Relaxed structures from a DFT study of these cases:
- MoO2Cl2 adsorbed on Si(100)-(2×1), with one OH and one H on each dimer, and every OH on the same side of the row
- the reaction O-H* + MoO2Cl2 → O-MoO2Cl* + HCl on Si(100)-(2×1), with one OH and one H on each dimer, and every OH on the same side of the row
- the reaction O-H* + MoO2Cl2 → O-MoOCl2(OH)* on Si(100)-(2×1), with one OH and one H on each dimer, and every OH on the same side of the row
- the reaction Si-H* + MoO2Cl2 → Si-(MoO2Cl2·H)* on Si(100)-(2×1), with one OH and one H on each dimer, and every OH on the same side of the row
- the reaction MoO2Cl2 → MoOCl2(H)* + O* (in which the surface's Si-Si bond parts, with what it took from the surface in brackets) on Si(100)-(2×1), with one OH and one H on each dimer, and every OH on the same side of the row

They can include metastable forms and reference structures, such as a clean host or a free molecule. Learned potentials proposed many of the starting structures, and made any amorphous part.

A slab (Cl2H24MoO6Si56), relaxed in r2SCAN+rVV10 with the first 32 atoms held:
89
Lattice="10.8715 0 0 0 10.8715 0 0 0 30" pbc="T T F"
H 0.806 0.806 6.006
H 6.239 0.804 6
H 1.912 1.912 6.006
H 7.35 1.914 6
H 3.524 3.524 6.006
H 8.957 3.522 6
H 4.63 4.63 6.006
H 10.068 4.632 6
H 0.804 6.239 6
H 6.242 6.242 6.006
H 7.348 7.348 6.006
H 1.914 7.35 6
H 3.522 8.957 6
H 8.959 8.959 6.006
H 4.632 10.068 6
H 10.066 10.066 6.006
Si 0 0 6.928
Si 5.436 0 6.928
Si 2.718 2.718 6.928
Si 8.154 2.718 6.928
Si 0 5.436 6.928
Si 5.436 5.436 6.928
Si 2.718 8.154 6.928
Si 8.154 8.154 6.928
Si 4.077 1.359 8.287
Si 9.513 1.359 8.287
Si 1.359 4.077 8.287
Si 6.795 4.077 8.287
Si 4.077 6.795 8.287
Si 9.513 6.795 8.287
Si 1.359 9.513 8.287
Si 6.795 9.513 8.287
Si 8.13 0.023 9.644
Si 5.454 2.699 9.646
Si 10.851 2.74 9.646
Si 8.179 5.411 9.64
Si 2.696 5.458 9.645
Si 0.025 8.129 9.642
Si 5.412 8.179 9.643
Si 2.738 10.853 9.644
Si 1.358 1.359 10.929
Si 4.07 4.077 10.931
Si 6.798 6.796 10.912
Si 9.517 9.512 10.915
Si 6.792 1.362 11.079
Si 9.514 4.077 11.08
Si 1.36 6.792 11.082
Si 4.075 9.518 11.08
Si 5.453 5.43 12.235
Si 8.172 8.137 12.229
Si 0.007 10.857 12.242
Si 2.721 2.708 12.26
Si 5.432 0.007 12.48
Si 8.157 2.714 12.476
Si 0.005 5.429 12.482
Si 2.716 8.158 12.476
Si 9.578 1.273 13.716
Si 1.403 3.979 13.741
Si 6.732 4.146 13.726
Si 4.161 6.733 13.709
Si 9.454 6.863 13.73
Si 6.875 9.436 13.692
Si 1.296 9.583 13.737
Si 4.008 1.426 13.755
Si 3.225 4.921 14.903
Si 7.665 5.931 14.942
Si 5.963 7.649 14.925
Si 10.376 8.654 14.949
Si 8.645 10.352 14.942
Si 2.215 0.498 14.967
Si 0.471 2.18 14.98
Si 4.953 3.22 14.96
H 8.018 5.574 16.348
H 10.743 8.279 16.348
H 2.581 0.104 16.359
H 5.351 2.883 16.355
O 2.764 5.511 16.379
O 10.746 2.498 16.486
O 5.515 8.12 16.482
O 8.062 10.708 16.458
H 6.056 8.819 16.871
H 8.6 0.419 17.005
H 0.54 2.789 17.132
H 4.403 7.491 17.571
Cl 2.633 3.145 17.939
Mo 2.858 5.537 18.245
O 3.68 7.186 18.179
O 1.349 5.89 18.844
Cl 4.176 4.916 20.014

A slab (H24O4Si56), relaxed in r2SCAN+rVV10 with the first 32 atoms held:
84
Lattice="10.8715 0 0 0 10.8715 0 0 0 30" pbc="T T F"
H 0.806 0.806 6.006
H 6.239 0.804 6
H 1.912 1.912 6.006
H 7.35 1.914 6
H 3.524 3.524 6.006
H 8.957 3.522 6
H 4.63 4.63 6.006
H 10.068 4.632 6
H 0.804 6.239 6
H 6.242 6.242 6.006
H 7.348 7.348 6.006
H 1.914 7.35 6
H 3.522 8.957 6
H 8.959 8.959 6.006
H 4.632 10.068 6
H 10.066 10.066 6.006
Si 0 0 6.928
Si 5.436 0 6.928
Si 2.718 2.718 6.928
Si 8.154 2.718 6.928
Si 0 5.436 6.928
Si 5.436 5.436 6.928
Si 2.718 8.154 6.928
Si 8.154 8.154 6.928
Si 4.077 1.359 8.287
Si 9.513 1.359 8.287
Si 1.359 4.077 8.287
Si 6.795 4.077 8.287
Si 4.077 6.795 8.287
Si 9.513 6.795 8.287
Si 1.359 9.513 8.287
Si 6.795 9.513 8.287
Si 8.131 0.024 9.643
Si 5.458 2.702 9.645
Si 10.848 2.74 9.643
Si 8.172 5.411 9.643
Si 2.697 5.459 9.645
Si 0.028 8.133 9.643
Si 5.412 8.176 9.643
Si 2.737 10.847 9.644
Si 1.354 1.356 10.922
Si 4.08 4.085 10.929
Si 6.787 6.788 10.921
Si 9.52 9.516 10.916
Si 6.795 1.364 11.077
Si 9.51 4.075 11.078
Si 1.365 6.798 11.084
Si 4.073 9.509 11.08
Si 2.732 2.701 12.231
Si 8.176 8.132 12.216
Si 5.432 5.443 12.265
Si 0 10.869 12.252
Si 8.156 2.716 12.483
Si 0.006 5.429 12.468
Si 2.726 8.149 12.495
Si 5.436 10.87 12.464
Si 9.576 1.286 13.748
Si 4.016 1.422 13.73
Si 1.441 3.997 13.698
Si 6.727 4.145 13.733
Si 9.451 6.853 13.721
Si 6.874 9.424 13.67
Si 1.293 9.583 13.733
Si 4.149 6.731 13.778
Si 0.524 2.212 14.944
Si 4.935 3.216 14.943
Si 7.654 5.943 14.94
Si 10.372 8.65 14.933
Si 8.634 10.333 14.927
Si 2.224 0.499 14.95
Si 3.21 4.919 14.963
Si 5.959 7.68 14.965
H 5.305 2.84 16.342
H 8.041 5.567 16.337
H 10.725 8.289 16.34
H 2.584 0.139 16.354
O 0.189 2.614 16.535
O 2.757 5.368 16.494
O 5.56 8.192 16.488
O 8.031 10.629 16.459
H 10.332 3.229 16.661
H 6.118 8.895 16.838
H 2.259 4.71 16.989
H 8.646 0.124 17.101

A slab (H24O4Si56), relaxed in r2SCAN+rVV10 with the first 32 atoms held:
84
Lattice="10.8715 0 0 0 10.8715 0 0 0 30" pbc="T T F"
H 0.806 0.806 6.006
H 6.239 0.804 6
H 1.912 1.912 6.006
H 7.35 1.914 6
H 3.524 3.524 6.006
H 8.957 3.522 6
H 4.63 4.63 6.006
H 10.068 4.632 6
H 0.804 6.239 6
H 6.242 6.242 6.006
H 1.914 7.35 6
H 7.348 7.348 6.006
H 3.522 8.957 6
H 8.959 8.959 6.006
H 4.632 10.068 6
H 10.066 10.066 6.006
Si 0 0 6.928
Si 5.436 0 6.928
Si 2.718 2.718 6.928
Si 8.154 2.718 6.928
Si 0 5.436 6.928
Si 5.436 5.436 6.928
Si 2.718 8.154 6.928
Si 8.154 8.154 6.928
Si 4.077 1.359 8.287
Si 9.513 1.359 8.287
Si 1.359 4.077 8.287
Si 6.795 4.077 8.287
Si 4.077 6.795 8.287
Si 9.513 6.795 8.287
Si 1.359 9.513 8.287
Si 6.795 9.513 8.287
Si 8.131 0.023 9.644
Si 5.457 2.696 9.643
Si 10.849 2.741 9.644
Si 8.176 5.415 9.643
Si 2.695 5.458 9.643
Si 0.021 8.131 9.643
Si 5.413 8.177 9.643
Si 2.74 10.851 9.644
Si 1.358 1.36 10.923
Si 4.074 4.075 10.921
Si 6.794 6.795 10.921
Si 9.51 9.511 10.922
Si 6.794 1.359 11.079
Si 9.514 4.079 11.079
Si 1.359 6.795 11.079
Si 4.078 9.514 11.079
Si 2.724 2.71 12.245
Si 5.447 5.422 12.237
Si 8.16 8.144 12.244
Si 0.011 10.858 12.239
Si 8.158 2.716 12.474
Si 0.004 5.433 12.479
Si 2.723 8.151 12.475
Si 5.44 10.869 12.479
Si 9.584 1.278 13.712
Si 4.014 1.425 13.73
Si 1.429 3.999 13.729
Si 6.733 4.14 13.73
Si 4.15 6.713 13.711
Si 9.449 6.86 13.73
Si 6.864 9.435 13.728
Si 1.297 9.576 13.732
Si 2.219 0.503 14.941
Si 0.492 2.203 14.943
Si 4.937 3.22 14.94
Si 3.219 4.929 14.946
Si 7.654 5.938 14.94
Si 5.928 7.637 14.943
Si 10.372 8.655 14.941
Si 8.653 10.365 14.946
H 2.581 0.142 16.345
H 5.3 2.856 16.344
H 8.015 5.574 16.343
H 10.734 8.29 16.344
O 10.818 2.571 16.474
O 2.712 5.33 16.48
O 5.387 8.004 16.476
O 8.138 10.763 16.479
H 8.681 0.533 16.948
H 3.251 5.981 16.939
H 0.494 3.176 16.985
H 5.934 8.614 16.982
